Relaxed structures from a DFT study of these cases:
- a Si vacancy with added 2 H near the interface of HfO2/SiO2 on Si0.75Ge0.25(001) strained to Si
- a Si vacancy near the interface of HfO2/SiO2 on Si0.75Ge0.25(001) strained to Si

They can include metastable forms and reference structures, such as a clean host or a free molecule. Learned potentials proposed many of the starting structures, and made any amorphous part.

A periodic cell (Ge22H6Hf33O130Si99, charge -1, net moment 1 μB), relaxed in r2SCAN:
290
Lattice="10.8885 0 0 0 10.8885 0 1.0626 -0.3853 38.1647" pbc="T T T"
O 2.847 2.772 0.058
O 8.319 8.135 0.109
Si 4.052 3.87 0.222
Si 9.48 9.275 0.202
Si 1.603 1.754 0.33
Si 2.005 7.066 0.298
Si 4.078 9.393 0.279
Si 7.211 6.985 0.405
Si 7.509 1.805 0.488
Si 9.149 3.574 0.485
Ge 2.838 0.063 1.541
Si 0.25 8.145 1.497
Si 8.52 0.054 1.635
Si 5.682 2.78 1.598
Si 3.074 5.512 1.638
Ge 5.596 8.187 1.631
Ge 8.31 5.393 1.733
Ge 0.075 2.76 1.765
Si 4.307 1.387 2.935
Ge 1.565 4.217 2.999
Si 9.816 6.796 2.959
Si 1.527 9.527 2.967
Ge 7.029 9.617 2.973
Si 6.918 4.089 3.128
Si 4.341 6.811 3.109
Si 9.774 1.295 3.172
Ge 8.413 8.163 4.35
Si 5.627 0.055 4.37
Ge 2.945 2.745 4.357
Si 8.348 2.713 4.422
Si 0.208 5.516 4.434
Si 2.917 8.206 4.367
Si 0.267 -0.042 4.468
Si 5.653 5.469 4.507
Si 1.602 1.373 5.794
Si 6.994 1.366 5.766
Si 4.261 4.116 5.795
Si 9.731 4.101 5.767
Si 7.047 6.823 5.81
Si 1.571 6.863 5.758
Si 9.755 9.52 5.778
Si 4.292 9.566 5.753
Si 0.213 2.739 7.132
Ge 5.621 2.721 7.143
Si 5.665 8.203 7.127
Si 2.974 0.05 7.165
Ge 8.382 -0.001 7.155
Ge 2.904 5.498 7.175
Si 8.412 5.473 7.17
Ge 11.079 8.153 7.185
Si 9.786 1.373 8.528
Si 1.511 4.114 8.537
Ge 7.004 4.12 8.544
Si 4.317 6.875 8.528
Si 7.025 9.495 8.544
Si 4.304 1.376 8.585
Si 9.725 6.797 8.606
Ge 1.582 9.578 8.553
Si 5.704 -0.019 9.888
Ge 8.396 2.694 9.926
Si 2.917 2.802 9.864
Si 5.636 5.526 9.897
Si 11.083 0.015 9.951
Si 11.073 5.447 9.976
Ge 2.97 8.207 9.989
Si 8.37 8.164 9.973
Si 1.623 1.396 11.191
Si 4.193 4.258 11.228
Si 7.099 1.227 11.294
Si 9.674 4.106 11.322
Si 1.532 6.839 11.336
Si 6.994 6.791 11.322
Si 4.39 9.602 11.327
Si 9.721 9.537 11.368
H 6.217 2.098 12.088
H 5.032 3.41 12.101
Ge 3.15 0.263 12.63
Ge 11.07 2.658 12.552
Si 2.936 5.58 12.709
Si 11.104 8.199 12.721
Si 8.366 -0.052 12.82
Ge 8.199 5.327 12.781
Ge 5.69 8.183 12.751
Ge 1.59 4.051 13.899
Si 1.718 9.655 13.852
Si 9.706 6.794 14.047
Si 9.774 1.334 14.08
Si 4.583 1.534 14.223
Si 4.252 6.901 14.197
Si 6.774 3.866 14.251
Ge 7.023 9.511 14.364
Si 2.728 2.496 15.246
Si 10.905 5.183 15.222
Si 0.589 0.205 15.286
Si 8.666 2.968 15.343
Si 3.281 8.781 15.355
Si 5.846 5.696 15.462
Si 5.062 10.448 15.454
Si 8.241 7.797 15.608
O 1.613 1.396 15.752
O 9.806 4.084 15.819
O 7.053 6.72 15.896
H 0.766 5.816 16.331
O 3.056 3.352 16.601
O 8.219 2.16 16.711
O 11.209 10.265 16.695
O 2.475 8.641 16.827
O 5.093 5.436 16.905
H 5.382 10.697 16.893
O 8.887 8.058 17.117
Si 1.277 9.365 17.661
Si 2.597 3.388 18.136
O 6.481 3.559 18.055
Si 7.864 2.721 18.175
O 10.037 5.912 18.186
O 1.07 3.973 18.278
Si 5.308 4.653 18.282
Si 9.782 7.504 18.349
O 11.207 8.268 18.379
O 2.687 1.9 18.75
O 9.22 3.476 18.707
O 3.834 4.207 18.836
Si 10.503 4.493 18.822
O 1.957 10.255 18.843
O 7.439 1.527 19.163
O 5.947 5.569 19.468
Si 2.064 0.75 19.67
O 9.004 7.742 19.796
O 0.564 1.274 20.052
O 6.664 10.075 20.154
Si 7.53 0.551 20.422
O 10.729 4.746 20.402
O 9.124 0.249 20.615
O 2.92 0.567 21.034
Si 6.375 5.177 20.973
Si 10.392 1.027 21.214
O 7.819 4.53 21.273
Si 9.19 7.982 21.386
Hf 5.994 8.79 21.461
O 5.277 4.142 21.61
O 6.363 6.649 21.686
O 7.077 1.205 21.824
O 3.244 5.75 21.83
O 10.348 8.95 21.774
Hf 9.713 4.457 21.987
O 10.029 2.407 22.07
O 4.144 8.225 22.066
O 7.843 8.556 22.215
O 2.836 3.136 22.332
O 9.319 6.575 22.251
O 1.543 7.691 22.317
Si 3.878 4.355 22.353
O 11.054 0.277 22.497
Si 3.005 7.176 22.537
O 5.395 10.261 22.738
Hf 3.134 1.024 22.936
O 11.284 4.807 23.317
Hf 0.687 9.229 23.29
Hf 7.572 6.62 23.49
O 2.582 9.948 23.456
Hf 6.57 0.837 23.697
O 4.891 1.941 23.743
O 1.587 1.804 23.904
O 3.831 4.587 24.015
O 6.461 4.992 23.989
Hf 10.429 1.532 24.112
O 8.851 4.856 24.125
O 8.403 1.971 24.177
O 3.334 7.192 24.214
O 5.872 7.597 24.217
Hf 1.837 3.818 24.336
Hf 4.435 9.178 24.282
O 11.454 7.821 24.826
Hf 10.421 6.026 24.892
O 10.625 10.593 24.895
O 8.717 7.443 24.95
Hf 5.031 5.909 25.148
O 6.213 10.132 25.056
O 3.711 0.323 25.229
Hf 7.498 3.595 25.175
O 10.991 3.059 25.422
O 1.368 5.47 25.634
O 6.57 1.658 25.709
Hf 4.531 2.185 25.876
O 2.709 3.001 26.065
O 5.58 3.997 26.1
Hf 2.148 7.306 26.171
O 3.707 8.759 26.191
O 6.69 6.26 26.491
O 3.75 6.01 26.672
O 8.595 9.759 26.686
O 9.779 5.986 26.77
Hf 6.811 -0.255 26.917
Hf 8.288 7.573 26.942
Hf 10.515 10.409 26.947
O 1.448 0.762 27.011
O 1.273 9.109 27.031
O 7.989 3.745 27.07
Hf 3.015 10.461 27.063
O 9.917 1.44 27.197
Hf 0.932 2.702 27.316
O 4.684 0.882 27.517
O 6.483 8.807 27.717
Hf 6.501 4.902 28.054
O 1.937 6.893 28.233
O 9.964 7.934 28.181
O 7.259 1.121 28.353
O 10.383 3.902 28.361
Hf 8.87 2.484 28.538
O 2.231 3.78 28.48
O 4.894 3.661 28.624
Hf 3.371 5.46 28.654
O 8.015 6.158 28.712
Hf 9.947 5.843 28.909
O 5.215 6.378 29.01
O 2.764 9.708 29.029
O 10.611 10.322 29.034
Hf 0.825 8.499 29.137
Hf 5.589 1.868 29.362
O 0.917 1.855 29.507
Hf 5.755 8.316 29.547
O 7.291 3.456 29.563
O 5.403 10.474 29.822
O 3.72 1.495 30.054
O 11.06 6.924 30.272
O 9.271 1.869 30.432
Hf 2.349 2.958 30.358
O 2.895 5.1 30.541
O 7.373 8.192 30.522
Hf 10.892 0.477 30.743
Hf 3.599 10.351 30.68
O 9.529 4.654 30.891
O 4.394 8.457 31.046
O 0.909 9.348 31.046
O 5.841 2.493 31.394
Hf 7.92 3.231 31.553
O 1.938 0.842 31.758
O 1.044 3.673 31.809
Si 10.565 4.489 32.111
Si 7.701 8.39 32.092
O 3.491 3.366 32.228
O 7.063 4.919 32.221
Hf 11.155 7.855 32.301
O 9.871 0.081 32.433
O 2.382 7.198 32.415
O 9.162 7.828 32.355
O 7.453 9.938 32.462
Hf 2.502 5.169 32.618
Si 4.823 2.587 32.67
O 7.793 1.69 32.779
O 11.223 5.798 32.778
O 6.489 7.578 32.907
O 3.201 9.823 32.856
O 4.253 1.101 33.034
Si 8.397 0.232 33.077
Si 2.739 0.462 33.147
O 4.714 5.929 33.093
Hf 4.043 7.936 33.118
O 9.74 3.572 33.206
Si 6.364 5.924 33.242
O 5.435 3.307 33.999
O 11.185 8.713 34.085
O 1.914 0.768 34.462
O 2.431 5.178 34.577
O 8.248 0.049 34.698
O 7.176 5.824 34.651
Si 9.966 3.421 34.872
O 3.404 7.591 34.969
O 11.496 2.872 35.196
O 8.773 2.491 35.401
O 9.627 4.902 35.406
O 9.248 7.457 35.382
O 3.477 2.534 35.464
Si 5.104 2.788 35.53
Si 10.746 8.128 35.519
Si 1.946 1.952 35.584
Si 8.479 6.049 35.613
Si 2.427 6.43 35.602
Si 7.793 1.224 35.712
O 6.18 1.551 35.658
O 11.806 6.958 35.866
O 5.441 3.788 36.771
O 10.811 9.203 36.761
O 1.854 1.264 37.043
O 2.837 5.86 37.067
O 7.867 5.974 37.111
O 8.123 0.759 37.209
H 5.792 9.577 37.233
H 10.704 3.62 37.326
O 4.027 7.909 37.959

A periodic cell (Ge22H6Hf33O130Si99, charge +2), relaxed in r2SCAN:
290
Lattice="10.8885 0 0 0 10.8885 0 1.0626 -0.3853 38.1647" pbc="T T T"
O 2.849 2.774 0.114
Si 4.054 3.874 0.181
Si 2.007 7.059 0.246
O 8.324 8.143 0.163
Si 9.483 9.282 0.159
Si 4.085 9.402 0.236
Si 1.594 1.761 0.294
Si 7.51 1.813 0.435
Si 9.159 3.585 0.439
Si 7.218 6.981 0.366
Ge 2.838 0.061 1.532
Si 0.26 8.151 1.476
Si 8.519 0.07 1.612
Si 5.692 2.79 1.584
Si 3.077 5.514 1.62
Ge 5.598 8.194 1.618
Ge 8.322 5.387 1.725
Ge 0.065 2.769 1.76
Si 4.309 1.389 2.898
Si 9.825 6.802 2.921
Si 1.524 9.529 2.948
Ge 7.029 9.63 2.932
Ge 1.569 4.222 2.96
Si 6.922 4.098 3.113
Si 4.339 6.814 3.081
Si 9.762 1.304 3.154
Ge 8.416 8.176 4.335
Si 0.257 -0.037 4.449
Si 5.62 0.053 4.366
Ge 2.943 2.742 4.351
Si 8.347 2.725 4.419
Si 0.208 5.512 4.425
Si 2.914 8.201 4.353
Si 5.657 5.483 4.495
Si 6.986 1.372 5.739
Si 1.577 6.854 5.742
Si 4.285 9.549 5.735
Si 1.581 1.373 5.773
Si 4.271 4.114 5.763
Si 9.743 4.104 5.754
Si 7.049 6.847 5.79
Si 9.752 9.529 5.762
Si 2.946 0.027 7.133
Ge 8.364 0.009 7.147
Si 0.21 2.74 7.148
Ge 5.621 2.724 7.143
Si 8.435 5.504 7.142
Si 5.662 8.205 7.147
Ge 2.915 5.478 7.167
Ge 11.077 8.155 7.176
Si 4.269 1.345 8.523
Si 9.743 1.385 8.528
Si 1.546 4.097 8.54
Ge 7.033 4.155 8.479
Si 4.333 6.826 8.53
Si 9.732 6.813 8.605
Si 7.006 9.539 8.551
Ge 1.569 9.57 8.551
Si 5.664 0.043 9.905
Si 11.036 0.017 9.948
Ge 8.342 2.736 9.945
Si 2.96 2.76 9.872
Si 5.665 5.459 9.925
Si 11.111 5.446 9.959
Ge 2.974 8.168 9.972
Si 8.354 8.199 9.957
Si 1.587 1.387 11.159
Si 6.778 1.553 11.314
Si 4.501 3.913 11.25
Si 9.712 4.118 11.289
Si 1.617 6.757 11.345
Si 6.996 6.822 11.294
Si 4.393 9.555 11.285
Si 9.628 9.606 11.378
Ge 2.99 0.085 12.576
Ge 11.066 2.651 12.586
Si 3.127 5.373 12.661
Ge 8.378 5.505 12.744
Si 11.091 8.186 12.704
Si 8.162 0.139 12.798
Ge 5.688 8.179 12.786
H 6.266 3.343 13.563
H 5.341 1.91 13.74
Ge 1.615 4.058 13.878
Si 1.646 9.573 13.898
Si 9.73 1.322 14.069
Si 9.779 6.857 14.134
Si 4.239 6.835 14.168
Si 4.221 1.14 14.318
Si 7.14 4.24 14.345
Ge 7.009 9.561 14.368
Si 0.503 0.144 15.329
Si 2.588 2.478 15.314
Si 11.025 5.235 15.285
Si 8.824 2.999 15.427
Si 3.193 8.633 15.393
Si 5.869 5.833 15.541
Si 4.999 10.221 15.572
Si 8.282 7.899 15.677
O 1.441 1.407 15.769
O 9.992 4.076 15.864
O 7.013 6.919 15.949
H 0.932 5.863 16.359
O 3.006 3.33 16.613
O 8.259 2.191 16.718
O 11.17 10.183 16.705
O 2.388 8.518 16.835
O 5.101 5.469 16.919
H 5.269 10.555 16.997
O 8.934 8.128 17.152
Si 1.256 9.324 17.717
O 6.484 3.572 17.974
O 10.033 5.925 18.134
Si 7.86 2.736 18.205
Si 2.579 3.393 18.183
O 1.064 4 18.287
Si 5.324 4.658 18.303
Si 9.774 7.503 18.415
O 11.199 8.264 18.473
O 9.215 3.505 18.695
O 2.68 1.903 18.759
O 3.84 4.216 18.811
O 2.007 10.269 18.782
Si 10.494 4.525 18.851
O 7.403 1.534 19.148
O 5.98 5.559 19.463
Si 2.071 0.737 19.689
O 8.957 7.711 19.813
O 0.557 1.225 20.025
O 6.647 10.071 20.132
Si 7.511 0.544 20.419
O 10.711 4.809 20.407
O 9.111 0.26 20.562
O 2.926 0.537 21.031
Si 6.389 5.181 20.992
Si 10.376 1.017 21.199
O 7.827 4.511 21.248
Si 9.175 7.985 21.409
Hf 5.985 8.801 21.479
O 5.276 4.146 21.591
O 6.384 6.658 21.677
O 10.361 8.943 21.718
O 7.069 1.199 21.814
O 3.24 5.739 21.813
O 10.033 2.413 22.026
Hf 9.704 4.455 22.015
O 4.138 8.212 22.024
O 7.843 8.581 22.23
O 2.848 3.118 22.309
Si 3.877 4.348 22.346
O 9.305 6.578 22.261
O 1.539 7.684 22.294
O 11.017 0.265 22.484
Si 3.002 7.169 22.518
O 5.366 10.275 22.734
Hf 3.147 1.015 22.95
O 11.286 4.804 23.306
Hf 0.682 9.216 23.271
O 2.569 9.938 23.441
Hf 7.567 6.636 23.512
Hf 6.569 0.835 23.702
O 4.896 1.949 23.744
O 1.58 1.796 23.88
O 3.827 4.583 24.002
O 6.46 4.998 23.971
Hf 10.425 1.521 24.107
O 8.851 4.852 24.108
O 8.401 1.975 24.152
O 3.333 7.192 24.194
O 5.862 7.607 24.201
Hf 1.835 3.811 24.328
Hf 4.421 9.18 24.285
O 11.454 7.812 24.807
Hf 10.421 6.02 24.893
O 10.623 10.586 24.882
O 8.726 7.446 24.953
O 6.206 10.131 25.047
Hf 5.024 5.907 25.135
O 3.702 0.322 25.203
Hf 7.492 3.593 25.165
O 10.989 3.056 25.406
O 1.369 5.462 25.625
O 6.575 1.655 25.703
Hf 4.532 2.188 25.875
O 2.705 2.993 26.051
O 5.576 3.997 26.082
Hf 2.143 7.302 26.159
O 3.702 8.757 26.183
O 6.69 6.253 26.47
O 3.747 6.009 26.66
O 8.59 9.754 26.677
O 9.778 5.974 26.765
Hf 6.806 -0.267 26.912
Hf 8.284 7.572 26.942
Hf 10.508 10.405 26.934
O 1.44 0.76 27
O 1.264 9.102 27.016
Hf 3.005 10.46 27.049
O 7.983 3.738 27.059
O 9.91 1.438 27.179
Hf 0.922 2.699 27.301
O 4.676 0.873 27.503
O 6.486 8.789 27.707
Hf 6.494 4.898 28.039
O 1.924 6.882 28.22
O 9.959 7.924 28.176
O 7.252 1.11 28.345
O 10.375 3.891 28.357
Hf 8.861 2.475 28.521
O 2.225 3.77 28.47
O 4.887 3.645 28.6
Hf 3.361 5.453 28.635
O 8.008 6.149 28.702
Hf 9.94 5.834 28.895
O 5.207 6.365 28.998
O 2.754 9.696 29.008
O 10.604 10.315 29.022
Hf 0.82 8.494 29.118
Hf 5.581 1.859 29.341
O 0.91 1.845 29.502
Hf 5.756 8.302 29.533
O 7.28 3.446 29.551
O 5.389 10.45 29.799
O 3.718 1.481 30.054
Hf 2.345 2.945 30.342
O 11.051 6.921 30.271
O 9.257 1.859 30.426
O 2.89 5.096 30.53
O 7.373 8.183 30.516
Hf 10.883 0.47 30.726
Hf 3.587 10.334 30.656
O 9.518 4.643 30.889
O 4.388 8.441 31.039
O 0.915 9.343 31.031
O 5.842 2.472 31.386
Hf 7.913 3.217 31.529
O 1.934 0.837 31.756
O 1.043 3.669 31.799
Si 10.563 4.483 32.097
Si 7.695 8.39 32.082
O 3.489 3.361 32.218
O 7.063 4.905 32.222
Hf 11.146 7.844 32.261
O 9.869 0.069 32.427
O 2.375 7.193 32.411
O 9.154 7.832 32.371
O 7.439 9.938 32.457
Si 4.819 2.579 32.649
Hf 2.496 5.165 32.586
O 7.797 1.695 32.8
O 11.215 5.792 32.773
O 6.484 7.573 32.901
O 3.208 9.819 32.854
Si 8.394 0.227 33.057
Si 2.74 0.455 33.134
O 4.249 1.108 33.065
O 4.709 5.921 33.089
Hf 4.044 7.932 33.086
O 9.749 3.564 33.207
Si 6.357 5.92 33.221
O 5.43 3.307 33.985
O 11.205 8.694 34.073
O 1.918 0.761 34.461
O 2.412 5.162 34.566
O 7.171 5.822 34.646
O 8.253 0.037 34.69
Si 9.966 3.416 34.851
O 3.408 7.587 34.969
O 11.491 2.87 35.219
O 8.785 2.489 35.429
O 9.628 4.89 35.419
O 9.255 7.452 35.406
O 3.477 2.531 35.502
Si 5.103 2.782 35.495
Si 10.759 8.113 35.488
Si 1.943 1.953 35.556
Si 8.481 6.04 35.578
Si 2.428 6.423 35.562
Si 7.793 1.221 35.675
O 6.181 1.555 35.668
O 11.819 6.964 35.908
O 10.803 9.205 36.745
O 5.437 3.783 36.759
O 1.844 1.271 37.039
O 2.85 5.843 37.045
O 7.872 5.97 37.099
O 8.104 0.748 37.196
H 5.797 9.593 37.2
H 10.761 3.674 37.319
O 4.037 7.909 37.965

A periodic cell (Ge22H6Hf33O130Si99, charge +2), relaxed in r2SCAN:
290
Lattice="10.8885 0 0 0 10.8885 0 1.0626 -0.3853 38.1647" pbc="T T T"
O 2.781 2.775 0.134
Si 3.993 3.866 0.207
O 8.255 8.144 0.181
Si 9.425 9.272 0.181
Si 1.532 1.754 0.308
Si 1.94 7.045 0.268
Si 4.012 9.396 0.267
Si 7.156 6.975 0.378
Si 7.442 1.798 0.464
Si 9.084 3.572 0.469
Si 0.186 8.131 1.505
Ge 2.761 0.056 1.555
Si 8.452 0.052 1.642
Si 5.614 2.772 1.612
Si 3.004 5.502 1.649
Ge 5.528 8.178 1.636
Ge 8.242 5.377 1.747
Ge 10.884 2.751 1.775
Si 4.216 1.383 2.93
Si 9.739 6.791 2.95
Ge 1.485 4.209 2.986
Si 1.445 9.523 2.97
Ge 6.952 9.612 2.961
Si 6.841 4.087 3.136
Si 4.264 6.808 3.106
Si 9.692 1.295 3.182
Si 5.537 0.051 4.381
Ge 2.837 2.725 4.393
Si 8.264 2.711 4.442
Si 2.837 8.202 4.376
Ge 8.326 8.151 4.377
Si 5.57 5.466 4.523
Si 11.002 5.492 4.45
Si 0.178 10.837 4.485
Si 1.485 6.848 5.742
Si 1.47 1.366 5.842
Si 6.9 1.362 5.763
Si 4.183 4.091 5.786
Si 9.637 4.092 5.79
Si 6.953 6.818 5.839
Si 9.66 9.522 5.79
Si 4.2 9.567 5.755
Si 2.883 0.043 7.187
Ge 8.267 -0.002 7.18
Ge 5.537 2.71 7.177
Si 10.938 2.716 7.218
Ge 2.81 5.459 7.162
Si 8.322 5.454 7.21
Ge 10.988 8.137 7.188
Si 5.572 8.224 7.156
Si 1.423 4.09 8.533
Si 4.219 6.847 8.479
Ge 1.472 9.575 8.543
Si 4.223 1.354 8.606
Si 9.54 1.385 8.642
Ge 6.918 4.096 8.589
Si 9.642 6.792 8.615
Si 6.926 9.525 8.593
Si 10.939 0.009 9.944
Si 2.843 2.793 9.868
Si 5.558 5.552 9.889
Ge 2.838 8.126 9.942
Si 5.593 -0.013 9.989
Si 10.981 5.403 9.969
Si 8.296 8.18 9.977
Ge 8.066 2.637 10.202
Si 1.503 1.374 11.125
Si 4.156 4.246 11.198
Si 4.285 9.454 11.25
Si 9.602 4.059 11.321
Si 1.447 6.781 11.329
Si 6.938 6.806 11.308
Si 9.619 9.551 11.388
Si 6.615 1.194 11.761
H 5.077 3.389 11.986
Ge 2.929 0.054 12.48
Ge 11.047 2.654 12.582
Si 2.931 5.578 12.696
Si 11.023 8.16 12.705
Ge 8.289 5.447 12.758
Ge 5.671 8.187 12.781
Si 8.305 -0.035 12.903
Si 4.587 1.234 13.73
H 6.209 3.171 13.704
Si 1.647 9.52 13.848
Ge 1.618 4.046 13.87
Si 9.821 1.307 14.118
Si 9.746 6.782 14.12
Si 4.248 6.882 14.195
Si 7.097 4.151 14.384
Ge 7.076 9.467 14.412
Si 2.894 2.487 15.083
Si 0.685 0.167 15.286
Si 11.023 5.188 15.282
Si 3.285 8.75 15.345
Si 5.066 10.419 15.318
Si 8.832 2.954 15.445
O 1.892 1.257 15.479
Si 5.85 5.778 15.549
Si 8.29 7.798 15.694
O 9.979 4.053 15.884
O 7.037 6.806 15.982
H 0.929 5.871 16.322
O 3.197 3.218 16.498
H 5.233 0.105 16.683
O 8.298 2.127 16.737
O 11.353 10.345 16.741
O 2.539 8.653 16.817
O 5.076 5.446 16.928
O 8.98 8.056 17.143
Si 1.366 9.373 17.717
O 6.578 3.602 17.937
Si 2.672 3.293 18.053
O 10.156 5.889 18.138
Si 7.923 2.727 18.208
O 1.157 3.927 18.163
Si 5.365 4.621 18.292
O 11.286 8.254 18.349
Si 9.875 7.469 18.384
O 2.718 1.802 18.633
O 9.303 3.47 18.667
O 3.898 4.098 18.767
Si 10.61 4.462 18.806
O 2.056 10.202 18.906
O 7.425 1.573 19.189
O 5.982 5.529 19.466
Si 2.144 0.734 19.697
O 9.08 7.698 19.791
O 0.644 1.267 20.043
O 6.717 10.079 20.139
Si 7.579 0.551 20.431
O 10.839 4.71 20.369
O 9.187 0.286 20.528
O 3.026 0.605 21.029
Si 6.439 5.172 20.986
Si 10.443 1.035 21.195
O 7.893 4.524 21.22
Si 9.253 7.982 21.389
Hf 6.044 8.808 21.481
O 5.338 4.139 21.613
O 6.436 6.656 21.66
O 10.422 8.956 21.713
O 7.16 1.183 21.842
O 3.309 5.749 21.813
O 10.076 2.418 22.037
Hf 9.785 4.465 21.976
O 4.192 8.225 22.017
O 9.381 6.574 22.239
O 7.912 8.565 22.202
O 2.897 3.137 22.33
O 1.595 7.689 22.292
Si 3.936 4.358 22.359
O 11.075 0.275 22.48
Si 3.06 7.179 22.514
O 5.433 10.277 22.741
Hf 3.2 1.037 22.961
O 11.338 4.811 23.296
Hf 0.738 9.226 23.269
O 2.625 9.952 23.43
Hf 7.625 6.633 23.488
Hf 6.621 0.839 23.721
O 4.95 1.958 23.753
O 1.625 1.807 23.886
O 3.878 4.599 24.013
O 6.511 5.01 23.976
Hf 10.47 1.533 24.103
O 8.902 4.854 24.092
O 8.447 1.98 24.171
O 3.387 7.207 24.192
O 5.92 7.616 24.183
Hf 1.885 3.821 24.332
Hf 4.472 9.188 24.284
O 11.499 7.819 24.801
Hf 10.464 6.024 24.888
O 8.766 7.445 24.943
O 10.667 10.595 24.879
Hf 5.076 5.926 25.137
O 6.245 10.137 25.062
O 3.743 0.337 25.208
Hf 7.544 3.604 25.167
O 11.029 3.069 25.406
O 1.411 5.472 25.623
O 6.619 1.664 25.719
Hf 4.577 2.201 25.888
O 2.747 3.002 26.056
O 5.624 4.011 26.083
Hf 2.184 7.311 26.16
O 3.741 8.768 26.182
O 6.724 6.27 26.479
O 3.789 6.02 26.661
O 8.629 9.757 26.677
O 9.815 5.981 26.76
Hf 6.847 -0.259 26.926
Hf 8.323 7.577 26.937
Hf 10.546 10.416 26.932
O 1.475 0.77 27.002
O 1.3 9.11 27.017
O 8.022 3.749 27.066
Hf 3.042 10.47 27.051
O 9.942 1.447 27.184
Hf 0.953 2.707 27.301
O 4.711 0.88 27.512
O 6.522 8.8 27.72
Hf 6.525 4.904 28.039
O 1.957 6.888 28.221
O 9.994 7.927 28.176
O 7.284 1.115 28.361
O 10.408 3.899 28.363
Hf 8.892 2.483 28.529
O 2.254 3.772 28.474
O 4.916 3.648 28.592
Hf 3.391 5.455 28.636
O 8.042 6.156 28.701
Hf 9.972 5.841 28.897
O 5.235 6.369 29.005
O 2.783 9.704 29.013
O 10.633 10.32 29.021
Hf 0.849 8.5 29.122
Hf 5.606 1.866 29.35
O 0.926 1.85 29.505
Hf 5.772 8.309 29.537
O 7.301 3.451 29.557
O 5.412 10.461 29.811
O 3.738 1.493 30.058
Hf 2.358 2.951 30.348
O 11.076 6.928 30.276
O 9.279 1.867 30.435
O 2.909 5.103 30.531
O 7.385 8.182 30.524
Hf 10.899 0.475 30.73
Hf 3.61 10.345 30.663
O 9.53 4.651 30.894
O 4.406 8.451 31.05
O 0.928 9.35 31.038
O 5.853 2.486 31.398
Hf 7.927 3.225 31.536
O 1.948 0.846 31.757
O 1.053 3.68 31.804
Si 10.573 4.493 32.105
Si 7.704 8.391 32.09
O 3.496 3.368 32.224
O 7.068 4.909 32.227
Hf 11.153 7.854 32.27
O 9.879 0.07 32.431
O 2.381 7.205 32.418
O 9.162 7.831 32.376
O 7.45 9.939 32.463
Hf 2.506 5.175 32.587
Si 4.826 2.589 32.659
O 7.808 1.698 32.801
O 11.224 5.802 32.78
O 6.491 7.576 32.91
O 3.216 9.828 32.863
Si 8.404 0.23 33.063
Si 2.746 0.464 33.139
O 4.255 1.118 33.072
O 4.709 5.928 33.087
Hf 4.048 7.941 33.096
O 9.752 3.574 33.213
Si 6.357 5.923 33.224
O 5.42 3.318 34.003
O 11.191 8.7 34.088
O 1.909 0.768 34.458
O 2.414 5.165 34.569
O 8.251 0.043 34.697
O 7.159 5.819 34.653
Si 9.956 3.42 34.859
O 3.409 7.584 34.98
O 11.479 2.876 35.229
O 8.774 2.491 35.435
O 9.614 4.892 35.431
O 9.24 7.449 35.418
O 3.462 2.525 35.514
Si 5.086 2.783 35.509
Si 10.744 8.112 35.5
Si 1.926 1.952 35.562
Si 8.465 6.038 35.589
Si 2.421 6.423 35.568
Si 7.781 1.224 35.682
O 6.169 1.559 35.672
O 11.811 6.967 35.91
O 5.403 3.771 36.789
O 10.771 9.19 36.771
O 1.807 1.263 37.04
O 2.821 5.835 37.057
O 7.84 5.963 37.104
O 8.076 0.747 37.205
H 5.721 9.589 37.229
H 10.678 3.648 37.341
O 3.956 7.91 37.999
